Relaxed structures from a DFT study of an adlayer of OH on Co/Si-terminated CoSi(100)

They can include metastable forms and reference structures, such as a clean host or a free molecule. Learned potentials proposed many of the starting structures, and made any amorphous part.

A slab (Co48H14O14Si48), relaxed in rev-vdW-DF2 with the first 48 atoms held:
124
Lattice="12.4992 0 0 -3.1248 9.3744 0 0 0 25" pbc="T T F"
Co 0 2.219 6
Co 6.25 2.219 6
Co 3.125 5.344 6
Co 9.374 5.344 6
Co 0 8.469 6
Co 6.25 8.469 6
Si 0.983 0 6.055
Si 7.232 0 6.055
Si 4.107 3.125 6.055
Si 10.357 3.125 6.055
Si 0.983 6.25 6.055
Si 7.232 6.25 6.055
Si 4.687 0.58 6.874
Si 10.937 0.58 6.874
Co 2.468 1.562 6.929
Co 8.718 1.562 6.929
Si 1.562 3.704 6.874
Si 7.812 3.704 6.874
Co -0.657 4.687 6.929
Co 5.593 4.687 6.929
Si -1.562 6.829 6.874
Si 4.687 6.829 6.874
Co 2.468 7.812 6.929
Co 8.718 7.812 6.929
Co 4.687 2.468 8.21
Co 10.937 2.468 8.21
Co 1.562 5.593 8.21
Co 7.812 5.593 8.21
Co -1.562 8.718 8.21
Co 4.687 8.718 8.21
Si 0.58 1.562 8.264
Si 6.829 1.562 8.264
Si 3.704 4.687 8.264
Si 9.954 4.687 8.264
Si 0.58 7.812 8.264
Si 6.829 7.812 8.264
Co 5.344 0 9.139
Co 11.594 0 9.139
Si 3.125 0.983 9.084
Si 9.374 0.983 9.084
Co 2.219 3.125 9.139
Co 8.469 3.125 9.139
Si 0 4.107 9.084
Si 6.25 4.107 9.084
Co -0.906 6.25 9.139
Co 5.344 6.25 9.139
Si 3.125 7.232 9.084
Si 9.374 7.232 9.084
Co 0.034 2.225 10.414
Co 6.247 2.249 10.37
Co 3.146 5.336 10.434
Co 9.379 5.34 10.409
Co -0.005 8.459 10.424
Co 6.229 8.473 10.41
Si 7.205 0.042 10.507
Si 4.1 3.108 10.52
Si 10.368 3.108 10.454
Si 0.997 6.2 10.501
Si 7.232 6.225 10.505
Si -2.142 9.358 10.55
Si 10.933 0.545 11.263
Si 4.685 0.554 11.313
Co 8.722 1.525 11.317
Si 7.804 3.604 11.344
Co -0.578 4.638 11.284
Si 4.686 6.831 11.319
Co 2.503 7.736 11.296
Co 8.731 7.758 11.323
Co 2.501 1.531 11.353
Si 1.561 3.677 11.415
Co 5.624 4.659 11.361
Si -1.574 6.742 11.35
Co 10.928 2.391 12.5
Co 4.797 2.431 12.609
Si 10.04 4.606 12.598
Co 7.787 5.489 12.607
Co 4.674 8.794 12.583
Co 1.713 5.591 12.702
Si 0.612 7.704 12.665
Si 6.804 7.902 12.688
Co -1.631 8.541 12.664
Si 0.586 1.65 12.767
Si 3.799 4.672 12.828
Co 2.203 9.178 13.312
Co 8.469 9.336 13.327
Co 8.594 3.02 13.408
Co 5.446 6.202 13.389
Co 2.37 2.998 13.491
Co -0.814 6.069 13.472
Si 6.881 1.457 13.637
Si 6.322 3.944 13.604
Si 3.307 7.182 13.698
Si 9.53 0.911 13.763
Si 3.499 1.093 13.963
Si 9.547 7.444 14.225
O 8.615 6.107 14.275
O 2.19 0.026 14.409
H -0.744 3.657 14.385
O -0.532 4.509 14.845
Si 1.115 4.987 14.798
H -0.635 8.687 15.025
H 8.9 4.727 15.059
O 4.456 0.371 15.197
O -1.549 6.981 15.153
O 1.964 3.589 15.339
O 8.868 3.737 15.29
O 6.18 3.985 15.306
O 5.657 6.446 15.322
O 8.779 8.552 15.292
O 9.367 0.575 15.392
O 6.764 1.432 15.403
O 3.256 7.239 15.378
H 5.314 0.799 15.512
H 6.379 7.072 15.519
H 5.987 4.972 15.56
H 6.521 2.344 15.714
H 7.97 3.69 15.703
H 4.207 6.988 15.662
H 8.49 0.84 15.753
H -1.605 6.279 15.833
H 9.347 9.184 15.766
H 1.577 3.031 16.037
O 1.092 5.99 16.093
H 1.88 6.601 16.075

A slab (Co48H14O14Si48), relaxed in rev-vdW-DF2 with the first 48 atoms held:
124
Lattice="12.4992 0 0 -3.1248 9.3744 0 0 0 25" pbc="T T F"
Co 0 2.219 6
Co 6.25 2.219 6
Co 3.125 5.344 6
Co 9.374 5.344 6
Co 0 8.469 6
Co 6.25 8.469 6
Si 0.983 0 6.055
Si 7.232 0 6.055
Si 4.107 3.125 6.055
Si 10.357 3.125 6.055
Si 0.983 6.25 6.055
Si 7.232 6.25 6.055
Si 4.687 0.58 6.874
Si 10.937 0.58 6.874
Co 2.468 1.562 6.929
Co 8.718 1.562 6.929
Si 1.562 3.704 6.874
Si 7.812 3.704 6.874
Co -0.657 4.687 6.929
Co 5.593 4.687 6.929
Si -1.562 6.829 6.874
Si 4.687 6.829 6.874
Co 2.468 7.812 6.929
Co 8.718 7.812 6.929
Co 4.687 2.468 8.21
Co 10.937 2.468 8.21
Co 1.562 5.593 8.21
Co 7.812 5.593 8.21
Co -1.562 8.718 8.21
Co 4.687 8.718 8.21
Si 0.58 1.562 8.264
Si 6.829 1.562 8.264
Si 3.704 4.687 8.264
Si 9.954 4.687 8.264
Si 0.58 7.812 8.264
Si 6.829 7.812 8.264
Co 5.344 0 9.139
Co 11.594 0 9.139
Si 3.125 0.983 9.084
Si 9.374 0.983 9.084
Co 2.219 3.125 9.139
Co 8.469 3.125 9.139
Si 0 4.107 9.084
Si 6.25 4.107 9.084
Co -0.906 6.25 9.139
Co 5.344 6.25 9.139
Si 3.125 7.232 9.084
Si 9.374 7.232 9.084
Co 0.019 2.219 10.398
Co 6.25 2.238 10.393
Co 3.135 5.334 10.426
Co 9.371 5.338 10.385
Co 0.033 8.487 10.399
Co 6.226 8.49 10.428
Si 0.987 0 10.454
Si 7.209 0.046 10.55
Si 4.115 3.082 10.541
Si 10.37 3.099 10.499
Si 0.987 6.245 10.476
Si 7.21 6.234 10.518
Si 10.956 0.564 11.29
Co 2.539 1.538 11.305
Si 7.829 3.621 11.301
Co -0.608 4.66 11.26
Si -1.594 6.777 11.291
Si 4.692 6.825 11.346
Co 2.504 7.751 11.319
Si 4.702 0.569 11.379
Co 8.771 1.528 11.358
Si 1.54 3.632 11.36
Co 5.607 4.621 11.404
Co 8.655 7.739 11.36
Co -1.559 8.656 12.456
Si 0.679 1.52 12.648
Co 11.003 2.446 12.618
Si 10.057 4.697 12.615
Co 1.558 5.514 12.563
Co 7.844 5.491 12.586
Co 4.669 8.78 12.635
Si 3.694 4.676 12.73
Si 0.573 7.828 12.717
Co 4.817 2.407 12.763
Si 6.787 7.976 12.963
Co 8.588 9.327 13.301
Co 8.572 3.038 13.372
Co 5.313 6.163 13.437
Co -0.897 6.263 13.385
Co 2.27 9.175 13.381
Co 2.291 3.026 13.507
Si 6.414 3.899 13.491
Si 3.115 7.064 13.713
Si 9.629 0.966 13.768
Si 6.979 1.413 13.752
Si 9.649 7.359 13.925
Si 0.383 4.571 14.304
O 8.587 6.132 14.373
O -0.719 3.27 14.502
O 6.389 7.333 14.577
H 1.996 0.593 14.705
Si 4.102 1.584 14.697
H 7.171 6.738 14.83
O 2.429 1.436 14.981
H 10.973 3.463 15.039
O 5.984 4.573 15.008
H 8.843 4.758 15.126
O 9.357 8.544 15.182
O 4.597 0.028 15.269
O 9.052 3.763 15.259
O 1.702 3.968 15.266
O 9.67 0.817 15.445
O -0.352 5.704 15.393
O 2.747 6.822 15.362
O 7.015 1.385 15.523
H 5.289 4.062 15.493
H 2.865 5.893 15.638
H 0.272 6.405 15.672
H 5.426 0.028 15.795
H 1.45 3.208 15.831
H 8.591 8.418 15.777
H 8.778 0.89 15.853
H 8.45 3.39 15.929
H 6.385 2.002 15.953
O 4.521 2.566 16.045
H 4.04 2.352 16.864

A slab (Co48H14O14Si48), relaxed in rev-vdW-DF2 with the first 48 atoms held:
124
Lattice="12.4992 0 0 -3.1248 9.3744 0 0 0 25" pbc="T T F"
Co 0 2.219 6
Co 6.25 2.219 6
Co 3.125 5.344 6
Co 9.374 5.344 6
Co 0 8.469 6
Co 6.25 8.469 6
Si 0.983 0 6.055
Si 7.232 0 6.055
Si 4.107 3.125 6.055
Si 10.357 3.125 6.055
Si 0.983 6.25 6.055
Si 7.232 6.25 6.055
Si 4.687 0.58 6.874
Si 10.937 0.58 6.874
Co 2.468 1.562 6.929
Co 8.718 1.562 6.929
Si 1.562 3.704 6.874
Si 7.812 3.704 6.874
Co -0.657 4.687 6.929
Co 5.593 4.687 6.929
Si -1.562 6.829 6.874
Si 4.687 6.829 6.874
Co 2.468 7.812 6.929
Co 8.718 7.812 6.929
Co 4.687 2.468 8.21
Co 10.937 2.468 8.21
Co 1.562 5.593 8.21
Co 7.812 5.593 8.21
Co -1.562 8.718 8.21
Co 4.687 8.718 8.21
Si 0.58 1.562 8.264
Si 6.829 1.562 8.264
Si 3.704 4.687 8.264
Si 9.954 4.687 8.264
Si 0.58 7.812 8.264
Si 6.829 7.812 8.264
Co 5.344 0 9.139
Co 11.594 0 9.139
Si 3.125 0.983 9.084
Si 9.374 0.983 9.084
Co 2.219 3.125 9.139
Co 8.469 3.125 9.139
Si 0 4.107 9.084
Si 6.25 4.107 9.084
Co -0.906 6.25 9.139
Co 5.344 6.25 9.139
Si 3.125 7.232 9.084
Si 9.374 7.232 9.084
Co 0.011 2.21 10.401
Co 6.248 2.251 10.398
Co 3.139 5.328 10.427
Co 9.353 5.32 10.398
Co 0.04 8.485 10.401
Co 6.215 8.484 10.419
Si -2.129 9.369 10.444
Si 7.196 0.054 10.546
Si 10.361 3.089 10.517
Si 0.989 6.234 10.486
Si 7.212 6.213 10.508
Si 4.117 3.092 10.566
Si 10.954 0.544 11.287
Co 2.534 1.538 11.308
Co -0.61 4.648 11.261
Si -1.581 6.768 11.283
Si 4.667 6.834 11.315
Co 2.491 7.748 11.32
Co 8.713 7.729 11.288
Si 4.691 0.6 11.381
Co 8.772 1.527 11.365
Si 1.54 3.624 11.361
Si 7.806 3.617 11.354
Co 5.606 4.644 11.425
Co -1.553 8.646 12.454
Si 0.646 1.472 12.63
Si 10.043 4.709 12.591
Co 1.554 5.487 12.579
Co 7.772 5.521 12.635
Co 4.667 8.79 12.624
Co 10.976 2.397 12.654
Si 0.574 7.804 12.733
Si 6.807 7.855 12.689
Co 4.839 2.461 12.811
Si 3.712 4.663 12.81
Co 8.556 9.24 13.299
Co 8.62 3.017 13.397
Co 5.335 6.217 13.41
Co -0.914 6.252 13.401
Co 2.247 9.212 13.35
Co 2.248 3.002 13.519
Si 9.577 0.798 13.734
Si 6.961 1.444 13.742
Si 6.427 3.957 13.682
Si 3.132 7.083 13.656
Si 9.666 7.353 13.95
Si 0.308 4.516 14.314
O 8.519 6.163 14.441
H 2.108 0.561 14.504
O -0.827 3.251 14.459
O 2.414 1.441 14.836
Si 4.111 1.673 14.807
H 10.777 3.476 14.925
H 8.863 5.273 14.867
O 9.237 3.783 15.112
O 4.55 0.068 15.218
O 1.627 3.895 15.213
O 9.328 8.542 15.178
O 5.446 6.527 15.311
O 2.812 6.95 15.301
O 9.513 0.42 15.382
O 6.316 4.15 15.371
O -0.38 5.674 15.394
O 6.987 1.331 15.491
H 5.907 7.366 15.505
H 6.095 5.138 15.565
H 0.285 6.319 15.712
H 3.691 6.716 15.712
H 5.332 0.022 15.809
H 8.648 0.697 15.774
H 8.591 8.364 15.795
H 6.792 2.191 15.921
H 1.456 3.171 15.851
H 8.74 3.47 15.889
H 4.961 3.315 16.024
O 4.328 2.565 16.167

A slab (Co48H14O14Si48), relaxed in rev-vdW-DF2 with the first 48 atoms held:
124
Lattice="12.4992 0 0 -3.1248 9.3744 0 0 0 25" pbc="T T F"
Co 0 2.219 6
Co 6.25 2.219 6
Co 3.125 5.344 6
Co 9.374 5.344 6
Co 0 8.469 6
Co 6.25 8.469 6
Si 0.983 0 6.055
Si 7.232 0 6.055
Si 4.107 3.125 6.055
Si 10.357 3.125 6.055
Si 0.983 6.25 6.055
Si 7.232 6.25 6.055
Si 4.687 0.58 6.874
Si 10.937 0.58 6.874
Co 2.468 1.562 6.929
Co 8.718 1.562 6.929
Si 1.562 3.704 6.874
Si 7.812 3.704 6.874
Co -0.657 4.687 6.929
Co 5.593 4.687 6.929
Si -1.562 6.829 6.874
Si 4.687 6.829 6.874
Co 2.468 7.812 6.929
Co 8.718 7.812 6.929
Co 4.687 2.468 8.21
Co 10.937 2.468 8.21
Co 1.562 5.593 8.21
Co 7.812 5.593 8.21
Co -1.562 8.718 8.21
Co 4.687 8.718 8.21
Si 0.58 1.562 8.264
Si 6.829 1.562 8.264
Si 3.704 4.687 8.264
Si 9.954 4.687 8.264
Si 0.58 7.812 8.264
Si 6.829 7.812 8.264
Co 5.344 0 9.139
Co 11.594 0 9.139
Si 3.125 0.983 9.084
Si 9.374 0.983 9.084
Co 2.219 3.125 9.139
Co 8.469 3.125 9.139
Si 0 4.107 9.084
Si 6.25 4.107 9.084
Co -0.906 6.25 9.139
Co 5.344 6.25 9.139
Si 3.125 7.232 9.084
Si 9.374 7.232 9.084
Co 0.017 2.231 10.389
Co 6.261 2.228 10.404
Co 3.151 5.357 10.39
Co 9.404 5.365 10.385
Co -0.005 8.449 10.417
Co 6.245 8.447 10.436
Si 4.099 3.132 10.514
Si 10.365 3.156 10.456
Si 0.991 6.233 10.486
Si 7.238 6.235 10.486
Si 4.111 9.343 10.514
Si -2.148 9.359 10.501
Si 4.628 0.543 11.294
Co 2.475 1.558 11.29
Co 8.757 1.553 11.292
Si 1.579 3.675 11.325
Si 7.855 3.679 11.309
Co -0.652 4.679 11.332
Si -1.54 6.81 11.343
Co 2.522 7.747 11.329
Co 8.763 7.766 11.332
Si 10.88 0.546 11.357
Co 5.581 4.646 11.368
Si 4.709 6.782 11.359
Co 10.983 2.536 12.489
Co 7.857 5.54 12.547
Si 6.923 1.567 12.641
Co 4.755 2.443 12.581
Co 1.621 5.547 12.551
Si 0.573 1.569 12.663
Si 0.62 7.823 12.725
Si 6.853 7.755 12.725
Co -1.537 8.748 12.679
Co 4.708 8.691 12.727
Si 3.744 4.659 13.081
Si 9.999 4.699 13.068
Co 2.281 9.347 13.322
Co 8.459 9.292 13.397
Co 2.087 3.123 13.53
Co 8.469 3.086 13.486
Co 5.441 6.128 13.541
Co -0.794 6.178 13.463
Si 6.315 3.974 13.649
Si 3.19 7.174 13.616
Si 9.46 7.17 13.586
Si 0.005 4.021 13.662
O 4.157 1.201 14.245
Si 2.582 0.327 14.493
Si 8.621 0.178 14.65
O 3.282 4.169 14.74
O 10.35 0.495 14.78
O 9.517 4.223 14.785
H 4.462 1.715 15.03
H 10.54 1.404 15.092
O 1.933 1.804 15.093
O 8.269 1.807 15.07
H 2.926 4.96 15.217
H 9.034 4.991 15.181
O 2.744 6.901 15.24
O 9.15 7.002 15.239
O -0.362 3.522 15.278
O 6.103 3.492 15.273
O 5.563 6.024 15.379
O -0.778 6.424 15.394
H 1.05 1.875 15.51
H 7.43 2.122 15.49
H 11.194 3.745 15.475
H 1.922 7.356 15.512
H 10.048 6.833 15.655
H -0.395 7.827 15.746
H 5.812 4.324 15.755
H -0.329 5.685 15.844
H 5.23 6.842 15.804
O -0.191 8.836 15.828
O 5.152 8.714 16.047
H 5.687 8.947 16.825

A slab (Co48H16O16Si48), relaxed in rev-vdW-DF2 with the first 48 atoms held:
128
Lattice="12.4992 0 0 -3.1248 9.3744 0 0 0 25" pbc="T T F"
Co 0 2.219 6
Co 6.25 2.219 6
Co 3.125 5.344 6
Co 9.374 5.344 6
Co 0 8.469 6
Co 6.25 8.469 6
Si 0.983 0 6.055
Si 7.232 0 6.055
Si 4.107 3.125 6.055
Si 10.357 3.125 6.055
Si 0.983 6.25 6.055
Si 7.232 6.25 6.055
Si 4.687 0.58 6.874
Si 10.937 0.58 6.874
Co 2.468 1.562 6.929
Co 8.718 1.562 6.929
Si 1.562 3.704 6.874
Si 7.812 3.704 6.874
Co -0.657 4.687 6.929
Co 5.593 4.687 6.929
Si -1.562 6.829 6.874
Si 4.687 6.829 6.874
Co 2.468 7.812 6.929
Co 8.718 7.812 6.929
Co 4.687 2.468 8.21
Co 10.937 2.468 8.21
Co 1.562 5.593 8.21
Co 7.812 5.593 8.21
Co -1.562 8.718 8.21
Co 4.687 8.718 8.21
Si 0.58 1.562 8.264
Si 6.829 1.562 8.264
Si 3.704 4.687 8.264
Si 9.954 4.687 8.264
Si 0.58 7.812 8.264
Si 6.829 7.812 8.264
Co 5.344 0 9.139
Co 11.594 0 9.139
Si 3.125 0.983 9.084
Si 9.374 0.983 9.084
Co 2.219 3.125 9.139
Co 8.469 3.125 9.139
Si 0 4.107 9.084
Si 6.25 4.107 9.084
Co -0.906 6.25 9.139
Co 5.344 6.25 9.139
Si 3.125 7.232 9.084
Si 9.374 7.232 9.084
Co -0.001 2.232 10.406
Co 6.248 2.221 10.394
Co 3.151 5.369 10.391
Co 9.407 5.384 10.397
Co -0.004 8.445 10.421
Co 6.253 8.455 10.399
Si 4.098 3.132 10.484
Si 10.355 3.142 10.497
Si 0.993 6.244 10.488
Si 7.238 6.267 10.517
Si -2.154 9.35 10.498
Si 4.124 9.347 10.5
Si 4.648 0.532 11.307
Co 2.495 1.549 11.26
Co 8.752 1.552 11.262
Si 1.595 3.67 11.322
Si 7.836 3.678 11.299
Co 5.578 4.629 11.343
Si -1.537 6.801 11.345
Si 4.725 6.811 11.304
Si 10.872 0.51 11.361
Co -0.664 4.655 11.371
Co 2.531 7.795 11.365
Co 8.721 7.789 11.45
Co 1.614 5.539 12.533
Co 7.871 5.522 12.538
Si 0.649 1.581 12.614
Si 6.889 1.579 12.586
Co 4.731 2.428 12.552
Co 10.99 2.444 12.568
Si 0.66 7.828 12.734
Co -1.508 8.741 12.658
Co 4.782 8.725 12.707
Si 3.697 4.65 13.039
Si 10 4.722 13.099
Si 6.973 7.765 13.184
Co 5.412 6.126 13.33
Co -0.723 6.181 13.45
Co 8.326 3.148 13.525
Co 2.352 9.326 13.519
Co 11.704 0.001 13.574
Co 2.097 3.082 13.566
Si 3.252 7.119 13.608
Si 0.028 4.01 13.656
Si 6.25 3.995 13.655
Si 9.603 7.189 13.683
O 4.056 1.3 14.121
O 10.271 1.43 14.18
Si 2.569 0.308 14.469
Si 8.767 0.489 14.452
O 9.504 4.202 14.742
O 6.586 6.892 14.724
O 3.313 4.174 14.777
H 4.452 1.673 14.949
H 10.622 1.933 14.965
O 1.828 1.707 15.09
O 7.996 1.862 15.097
H 2.946 4.971 15.236
H 9.159 4.983 15.245
O 2.915 6.808 15.249
O -0.308 3.576 15.261
O 5.892 3.597 15.266
O -0.296 6.356 15.344
O 9.367 6.875 15.309
O 5.91 0.068 15.441
H 0.912 1.478 15.435
H 7.058 1.699 15.385
H 0.673 6.218 15.402
H 6.173 7.5 15.391
O 12.185 0.151 15.458
H 4.978 3.892 15.491
H 2.905 7.71 15.686
H -0.25 7.784 15.678
H -0.591 4.385 15.751
H 9.254 7.756 15.761
O -0.109 8.827 15.776
O 6.004 9.094 15.925
H 1.921 9.347 15.9
H 11.373 0.178 15.999
H 5.39 9.356 16.634

A slab (Co48H16O16Si48), relaxed in rev-vdW-DF2 with the first 48 atoms held:
128
Lattice="12.4992 0 0 -3.1248 9.3744 0 0 0 25" pbc="T T F"
Co 0 2.219 6
Co 6.25 2.219 6
Co 3.125 5.344 6
Co 9.374 5.344 6
Co 0 8.469 6
Co 6.25 8.469 6
Si 0.983 0 6.055
Si 7.232 0 6.055
Si 4.107 3.125 6.055
Si 10.357 3.125 6.055
Si 0.983 6.25 6.055
Si 7.232 6.25 6.055
Si 4.687 0.58 6.874
Si 10.937 0.58 6.874
Co 2.468 1.562 6.929
Co 8.718 1.562 6.929
Si 1.562 3.704 6.874
Si 7.812 3.704 6.874
Co -0.657 4.687 6.929
Co 5.593 4.687 6.929
Si -1.562 6.829 6.874
Si 4.687 6.829 6.874
Co 2.468 7.812 6.929
Co 8.718 7.812 6.929
Co 4.687 2.468 8.21
Co 10.937 2.468 8.21
Co 1.562 5.593 8.21
Co 7.812 5.593 8.21
Co -1.562 8.718 8.21
Co 4.687 8.718 8.21
Si 0.58 1.562 8.264
Si 6.829 1.562 8.264
Si 3.704 4.687 8.264
Si 9.954 4.687 8.264
Si 0.58 7.812 8.264
Si 6.829 7.812 8.264
Co 5.344 0 9.139
Co 11.594 0 9.139
Si 3.125 0.983 9.084
Si 9.374 0.983 9.084
Co 2.219 3.125 9.139
Co 8.469 3.125 9.139
Si 0 4.107 9.084
Si 6.25 4.107 9.084
Co -0.906 6.25 9.139
Co 5.344 6.25 9.139
Si 3.125 7.232 9.084
Si 9.374 7.232 9.084
Co 0.014 2.227 10.36
Co 6.254 2.252 10.41
Si 10.363 3.139 10.444
Co 3.152 5.346 10.421
Co 9.401 5.35 10.421
Co 6.233 8.439 10.421
Co 0.02 8.472 10.416
Si 7.225 0.006 10.519
Si 4.108 3.104 10.509
Si 7.239 6.219 10.516
Si 1.007 6.255 10.474
Si -2.126 9.364 10.466
Si 10.878 0.502 11.288
Co 2.479 1.564 11.27
Si 7.858 3.647 11.316
Si 1.526 3.706 11.318
Co -0.585 4.68 11.288
Co 2.517 7.818 11.3
Co 8.756 7.774 11.328
Si 4.652 0.562 11.369
Co 8.67 1.517 11.377
Si -1.569 6.776 11.361
Si 4.703 6.781 11.359
Co 5.567 4.64 11.451
Co 10.985 2.387 12.425
Si 0.586 1.528 12.603
Co 7.819 5.467 12.623
Co 1.601 5.646 12.594
Co -1.537 8.681 12.566
Co 4.665 2.4 12.65
Si 10.167 4.628 12.745
Si 6.878 7.736 12.709
Si 0.641 7.796 12.698
Co 4.66 8.63 12.657
Si 3.66 4.612 12.829
Si 6.852 1.582 13.016
Co 2.112 3.03 13.365
Co 8.663 3.059 13.438
Co 8.489 9.293 13.384
Co 5.427 6.148 13.528
Co -0.787 6.205 13.52
Co 2.172 9.3 13.498
Si 6.407 3.921 13.614
Si 3.068 7.232 13.637
Si 9.754 1.132 13.906
Si 9.566 7.377 13.907
O 8.588 6.126 14.338
O 2.15 0.424 14.396
O 5.556 9.253 14.404
Si 3.654 1.261 14.503
O 4.049 4.741 14.525
O 6.62 1.078 14.836
H 7.901 0.279 14.919
O 1.454 3.759 15.003
H 3.474 5.381 15.042
Si 0.052 4.753 15.093
H 8.845 4.814 15.085
O -1.673 7.273 15.133
H -1.06 9.089 15.082
O 10.921 0.837 15.165
H 6.292 1.862 15.336
O 6.343 3.841 15.346
O 3.11 6.998 15.34
O 1.188 9.174 15.28
H 11.437 1.662 15.358
O 8.899 3.817 15.358
O 5.704 6.548 15.375
H 6.377 7.236 15.517
H 3.988 3.139 15.629
H 4.091 7.021 15.613
O -0.933 3.549 15.707
H 7.981 3.678 15.731
H 10.589 3.684 15.742
H 6.079 4.751 15.67
H 1.696 3.218 15.786
O 3.647 2.245 15.86
H -1.757 6.739 15.948
H 1.945 9.286 15.887
H 0.979 6.441 16.256
O 0.352 5.712 16.429

A slab (Co48H16O16Si48), relaxed in rev-vdW-DF2 with the first 48 atoms held:
128
Lattice="12.4992 0 0 -3.1248 9.3744 0 0 0 25" pbc="T T F"
Co 0 2.219 6
Co 6.25 2.219 6
Co 3.125 5.344 6
Co 9.374 5.344 6
Co 0 8.469 6
Co 6.25 8.469 6
Si 0.983 0 6.055
Si 7.232 0 6.055
Si 4.107 3.125 6.055
Si 10.357 3.125 6.055
Si 0.983 6.25 6.055
Si 7.232 6.25 6.055
Si 4.687 0.58 6.874
Si 10.937 0.58 6.874
Co 2.468 1.562 6.929
Co 8.718 1.562 6.929
Si 1.562 3.704 6.874
Si 7.812 3.704 6.874
Co -0.657 4.687 6.929
Co 5.593 4.687 6.929
Si -1.562 6.829 6.874
Si 4.687 6.829 6.874
Co 2.468 7.812 6.929
Co 8.718 7.812 6.929
Co 4.687 2.468 8.21
Co 10.937 2.468 8.21
Co 1.562 5.593 8.21
Co 7.812 5.593 8.21
Co -1.562 8.718 8.21
Co 4.687 8.718 8.21
Si 0.58 1.562 8.264
Si 6.829 1.562 8.264
Si 3.704 4.687 8.264
Si 9.954 4.687 8.264
Si 0.58 7.812 8.264
Si 6.829 7.812 8.264
Co 5.344 0 9.139
Co 11.594 0 9.139
Si 3.125 0.983 9.084
Si 9.374 0.983 9.084
Co 2.219 3.125 9.139
Co 8.469 3.125 9.139
Si 0 4.107 9.084
Si 6.25 4.107 9.084
Co -0.906 6.25 9.139
Co 5.344 6.25 9.139
Si 3.125 7.232 9.084
Si 9.374 7.232 9.084
Co -0.01 2.196 10.443
Co 6.245 2.227 10.407
Co 3.151 5.336 10.389
Co 9.377 5.344 10.419
Co -0.017 8.456 10.427
Co 6.26 8.468 10.39
Si 4.105 3.115 10.517
Si 10.354 3.093 10.521
Si 0.983 6.242 10.463
Si 7.248 6.229 10.513
Si -2.151 9.35 10.541
Si 4.101 9.366 10.455
Si 4.641 0.518 11.322
Co 2.488 1.498 11.342
Co 8.782 1.494 11.268
Si 1.57 3.68 11.26
Co -0.613 4.661 11.296
Co 5.612 4.682 11.333
Si 4.697 6.777 11.274
Co 2.483 7.745 11.301
Co 8.755 7.801 11.313
Si 10.917 0.589 11.421
Si 7.784 3.641 11.383
Si -1.557 6.798 11.369
Co 1.646 5.577 12.527
Co 4.67 8.639 12.53
Si 6.87 1.57 12.584
Co 4.684 2.402 12.628
Si 9.968 4.725 12.604
Si 6.841 7.881 12.591
Si 0.598 1.569 12.733
Co 11.049 2.581 12.706
Co 7.752 5.512 12.673
Co -1.656 8.595 12.747
Si 3.768 4.768 12.773
Si 0.66 7.719 12.871
Co 2.284 3.096 13.293
Co 2.325 9.272 13.303
Co 8.58 2.923 13.415
Co -0.877 6.075 13.507
Co 5.429 6.264 13.472
Co 8.412 9.331 13.542
Si 3.264 7.124 13.613
Si 0.275 4.064 13.652
Si 8.493 0.658 14.13
Si 3.476 1.252 14.166
O 8.333 6.355 14.342
Si 9.694 7.281 14.331
O 2.303 0.066 14.446
O 5.365 3.053 14.483
Si 6.345 4.462 14.641
O 0.344 7.271 14.634
O 10.441 2.685 14.671
O 10.011 0.294 14.761
H -0.401 8.65 14.918
H 10.425 1.7 14.967
O 4.72 0.47 15.134
H 4.587 3.217 15.078
O 7.804 3.62 15.061
H 1.203 6.978 15.06
H 11.166 3.19 15.179
H 7.087 6.851 15.155
O 2.946 2.522 15.252
O 2.889 6.949 15.298
H 6.28 8.165 15.266
O 0.055 3.859 15.396
O -1.885 6.168 15.376
O 6.146 7.184 15.384
O 9.297 8.598 15.363
H 5.444 1.051 15.451
O 7.617 0.815 15.629
H 7.595 2.834 15.622
H 9.969 5.452 15.558
H -0.115 4.725 15.818
H 3.033 7.788 15.779
H 2.19 2.376 15.851
H 8.583 8.446 16.011
O 5.867 4.774 16.218
H 8.158 0.583 16.406
H 5.592 5.697 16.373
